Relaxed structures: Pnma YScO3(110) on P63/mmc WS2(0001)

1 cell of YScO3(110) on 6 of WS2(0001), with [001] along [1-100]; the film is strained by +1.3% and −2.5% in the plane and +0.4% along its normal. The learned potential PET-MAD placed the film on the substrate, for up to three pairs of terminations. DFT then relaxed up to 6 Å on each side of the interface, with the rest of the substrate held and the rest of the film rigid, and the same atoms of each slab alone.

The strained slab of Pnma YScO3(110) alone (48 O, 16 Sc and 16 Y atoms), relaxed in r2SCAN+rVV10:
80
Lattice="0 5.4861 0 -9.5022 0 0 0 0 32" pbc="T T F"
Y -8.188 0.94 6.852
O -6.254 5.439 6.894
O -7.982 3.026 6.976
O -0.811 1.597 7.324
Sc -4.872 0.727 8.027
Sc -0.272 3.406 7.973
O -8.643 5.218 8.584
Y -6.788 3.791 8.718
O -1.903 4.281 8.736
O -6.296 1.601 9.176
O -3.489 1.711 9.151
O -4.776 4.667 9.195
Y -1.457 0.821 9.319
O -9.024 2.551 9.632
Sc -3.252 3.535 10.1
Sc -7.985 0.859 10.292
O -6.978 4.656 10.816
O -0.215 0.15 11.132
Y -4.94 0.759 11.095
O -1.825 2.546 11.331
O -2.995 5.229 11.402
O -4.614 2.881 11.617
Y -9.364 3.518 11.674
O -7.391 1.908 11.934
Sc -1.593 0.857 12.514
Sc -6.344 3.599 12.515
O -5.308 5.304 13.107
Y -3.352 3.694 13.393
O -8.094 4.31 13.411
O -0.168 1.905 13.638
O -1.372 4.653 13.711
O -2.966 1.572 13.94
Y -7.69 0.94 13.955
O -5.762 2.556 14.252
Sc -4.708 0.858 14.837
Sc -9.459 3.599 14.838
O -3.653 4.645 15.426
O -6.451 0.145 15.737
Y -1.728 0.771 15.72
O -8.043 2.547 15.968
O -9.25 5.292 16.038
O -1.323 2.889 16.269
Y -6.063 3.507 16.282
O -4.111 1.897 16.569
Sc -7.825 0.857 17.161
Sc -3.073 3.599 17.162
O -2.038 5.304 17.754
Y -0.081 3.694 18.04
O -4.823 4.31 18.058
O -6.4 1.905 18.285
O -7.603 4.653 18.358
Y -4.42 0.94 18.602
O -9.198 1.572 18.587
O -2.491 2.556 18.898
Sc -1.438 0.858 19.484
Sc -6.188 3.599 19.485
O -0.38 4.654 20.06
Y -7.918 0.774 20.331
O -3.17 0.137 20.379
O -4.793 2.486 20.599
O -5.959 5.289 20.66
O -7.571 2.894 20.866
Y -2.855 3.501 20.902
O -0.817 1.914 21.185
Sc -9.307 3.601 21.707
Sc -4.538 0.789 21.896
O -8.259 5.291 22.364
Y -6.326 3.56 22.681
O -3.027 1.92 22.815
O -1.504 4.351 22.808
O -4.307 4.459 22.854
Y -1.008 1.048 23.288
O -5.888 1.533 23.254
O -8.655 2.476 23.42
Sc -7.512 0.652 24.029
Sc -2.916 3.473 23.977
O -6.973 4.326 24.678
O -9.306 0.271 25.015
O -1.53 2.695 25.101
Y -9.092 3.667 25.16

The interface (48 O, 48 S, 16 Sc, 24 W and 16 Y atoms), relaxed in r2SCAN+rVV10:
152
Lattice="0 5.4861 0 -9.5022 0 0 0 0 56" pbc="T T F"
S -7.917 0.913 6.706
S -4.75 0.913 6.706
S -1.582 0.913 6.706
S -9.501 3.656 6.706
S -6.334 3.656 6.706
S -3.166 3.656 6.706
W -6.335 1.827 8.267
W -3.168 1.827 8.267
W -0.001 1.827 8.267
W -7.919 4.57 8.267
W -4.752 4.57 8.267
W -1.584 4.57 8.267
S -7.918 0.914 9.83
S -4.751 0.914 9.83
S -1.584 0.914 9.83
S -6.335 3.657 9.83
S -3.167 3.657 9.83
S 0 3.657 9.83
S -6.335 1.829 12.882
S -3.167 1.829 12.882
S 0 1.829 12.882
S -7.918 4.572 12.882
S -4.751 4.572 12.882
S -1.584 4.572 12.882
W -7.918 0.914 14.444
W -4.751 0.914 14.444
W -1.584 0.914 14.444
W -6.335 3.657 14.444
W -3.167 3.657 14.444
W 0 3.657 14.444
S -6.335 1.829 16.006
S -3.167 1.829 16.006
S 0 1.829 16.006
S -7.918 4.572 16.006
S -4.751 4.572 16.006
S -1.584 4.572 16.006
S -7.918 0.914 19.092
S -4.751 0.914 19.092
S -1.584 0.914 19.092
S -6.335 3.657 19.092
S -3.167 3.657 19.092
S 0 3.657 19.092
W -6.335 1.829 20.654
W -3.167 1.829 20.654
W 0 1.829 20.654
W -7.918 4.572 20.654
W -4.751 4.572 20.654
W -1.584 4.572 20.654
S -7.918 0.914 22.216
S -4.751 0.914 22.216
S -1.584 0.914 22.216
S -6.335 3.657 22.216
S -3.167 3.657 22.216
S 0 3.657 22.216
S -7.952 2.726 25.32
S -4.785 2.738 25.31
S -1.604 2.743 25.33
S -6.365 5.47 25.313
S -3.19 5.481 25.318
S -0.03 5.474 25.321
W -6.367 1.809 26.873
W -3.2 1.828 26.867
W -0.024 1.808 26.887
W -7.947 4.556 26.878
W -4.779 4.568 26.879
W -1.61 4.575 26.895
S -3.2 0.011 28.442
S -4.8 2.736 28.419
S -1.605 2.736 28.446
S -6.368 5.468 28.445
S -7.942 2.725 28.452
S -0.015 5.468 28.453
O -3.472 3.933 30.701
O -5.165 1.131 31.14
Y -3.127 1.911 31.11
O -1.175 0.654 31.293
Sc -4.694 4.808 31.897
Sc -0.018 2.025 32.054
O -8.014 3.324 32.337
O -1.685 2.813 32.783
Y -6.339 1.918 32.871
O -3.365 0.35 33.079
O -4.5 3.09 33.207
Y -1.392 4.955 33.208
O -6.126 5.303 33.377
O -8.888 0.807 33.503
Sc -7.852 4.531 34.096
Sc -3.056 2.034 34.267
O -6.844 2.913 34.858
O -0.112 3.905 34.987
Y -4.877 4.601 35.116
O -1.619 0.882 35.286
O -2.892 3.628 35.502
O -4.434 1.239 35.62
Y -9.116 1.805 35.641
O -7.236 0.192 35.899
Sc -6.177 1.91 36.521
Sc -1.426 4.654 36.52
O -5.141 3.615 37.114
Y -3.185 2.006 37.4
O -7.927 2.621 37.417
O -0.001 0.217 37.644
O -1.205 2.964 37.717
O -2.799 5.369 37.947
Y -7.523 4.738 37.961
O -5.595 0.868 38.258
Sc -9.292 1.91 38.844
Sc -4.541 4.656 38.843
O -3.486 2.956 39.432
O -6.284 3.943 39.744
Y -1.561 4.568 39.726
O -7.877 0.858 39.974
O -9.083 3.603 40.044
O -1.155 1.201 40.275
Y -5.896 1.818 40.289
O -3.944 0.208 40.576
Sc -2.906 1.91 41.168
Sc -7.658 4.654 41.167
O -1.871 3.615 41.761
Y -9.416 2.006 42.047
O -4.656 2.621 42.064
O -6.233 0.217 42.291
O -7.436 2.964 42.364
Y -4.253 4.738 42.608
O -9.031 5.369 42.594
O -2.324 0.868 42.905
Sc -6.021 1.91 43.491
Sc -1.271 4.656 43.49
O -0.197 2.942 44.103
O -3.018 3.97 44.382
Y -7.832 4.538 44.367
O -4.559 0.873 44.51
O -5.83 3.618 44.724
Y -2.589 1.851 44.92
O -7.342 1.155 45.016
O -0.64 0.175 45.156
Sc -4.39 4.763 45.734
Sc -9.109 1.784 45.904
O -8.066 3.544 46.494
O -1.329 2.542 46.645
Y -6.06 2.225 46.805
O -2.975 0.311 46.858
O -4.074 3.062 46.922
O -5.743 0.096 47.216
Y -1.108 4.648 47.154
O -8.932 0.579 47.669
Sc -7.417 4.775 47.926
Sc -2.757 2.061 48.171
O -6.255 3.442 48.728
Y -4.266 4.71 48.846
O -2.261 3.869 48.886
O -3.894 1.173 49.435

The strained slab of Pnma YScO3(110) alone (48 O, 16 Sc and 16 Y atoms), relaxed in r2SCAN+rVV10:
80
Lattice="0 5.4861 0 -9.5022 0 0 0 0 32" pbc="T T F"
O -3.571 3.915 6.598
O -5.222 1.128 7.122
Y -3.215 1.954 7.15
O -1.238 0.693 7.288
Sc -4.732 4.801 7.837
Sc -0.076 2.031 8.078
O -8.059 3.315 8.338
O -1.737 2.833 8.799
Y -6.381 1.902 8.853
O -3.416 0.325 9.087
O -4.52 3.061 9.153
Y -1.431 4.966 9.209
O -6.163 5.283 9.356
O -8.931 0.799 9.509
Sc -7.885 4.521 10.091
Sc -3.1 2.022 10.268
O -6.86 2.913 10.848
O -0.145 3.898 10.99
Y -4.91 4.595 11.09
O -1.658 0.875 11.284
O -2.932 3.616 11.501
O -4.472 1.228 11.619
Y -9.153 1.796 11.642
O -7.274 0.19 11.893
Sc -6.212 1.906 12.516
Sc -1.462 4.65 12.515
O -5.177 3.611 13.108
Y -3.22 2.001 13.394
O -7.963 2.616 13.411
O -0.037 0.212 13.638
O -1.24 2.96 13.712
O -2.835 5.365 13.941
Y -7.559 4.733 13.956
O -5.63 0.863 14.252
Sc -9.328 1.906 14.839
Sc -4.577 4.651 14.837
O -3.521 2.952 15.427
O -6.32 3.938 15.738
Y -1.597 4.564 15.72
O -7.912 0.854 15.968
O -9.119 3.599 16.039
O -1.191 1.196 16.27
Y -5.932 1.814 16.283
O -3.98 0.203 16.57
Sc -2.942 1.906 17.163
Sc -7.693 4.65 17.162
O -1.906 3.611 17.755
Y -9.452 2.001 18.041
O -4.692 2.616 18.058
O -6.268 0.212 18.285
O -7.472 2.96 18.359
Y -4.288 4.733 18.603
O -9.066 5.365 18.588
O -2.36 0.863 18.899
Sc -6.057 1.906 19.486
Sc -1.306 4.651 19.484
O -0.233 2.938 20.097
O -3.054 3.966 20.376
Y -7.868 4.534 20.361
O -4.595 0.868 20.504
O -5.866 3.613 20.719
Y -2.624 1.847 20.914
O -7.378 1.151 21.01
O -0.676 0.171 21.151
Sc -4.426 4.758 21.728
Sc -9.145 1.78 21.899
O -8.102 3.54 22.489
O -1.365 2.538 22.639
Y -6.096 2.22 22.799
O -3.011 0.306 22.853
O -4.109 3.057 22.916
Y -1.143 4.643 23.148
O -5.779 0.091 23.21
O -8.968 0.574 23.663
Sc -7.452 4.771 23.92
Sc -2.793 2.057 24.165
O -6.291 3.438 24.723
Y -4.301 4.706 24.84
O -2.297 3.864 24.881
O -3.93 1.169 25.429
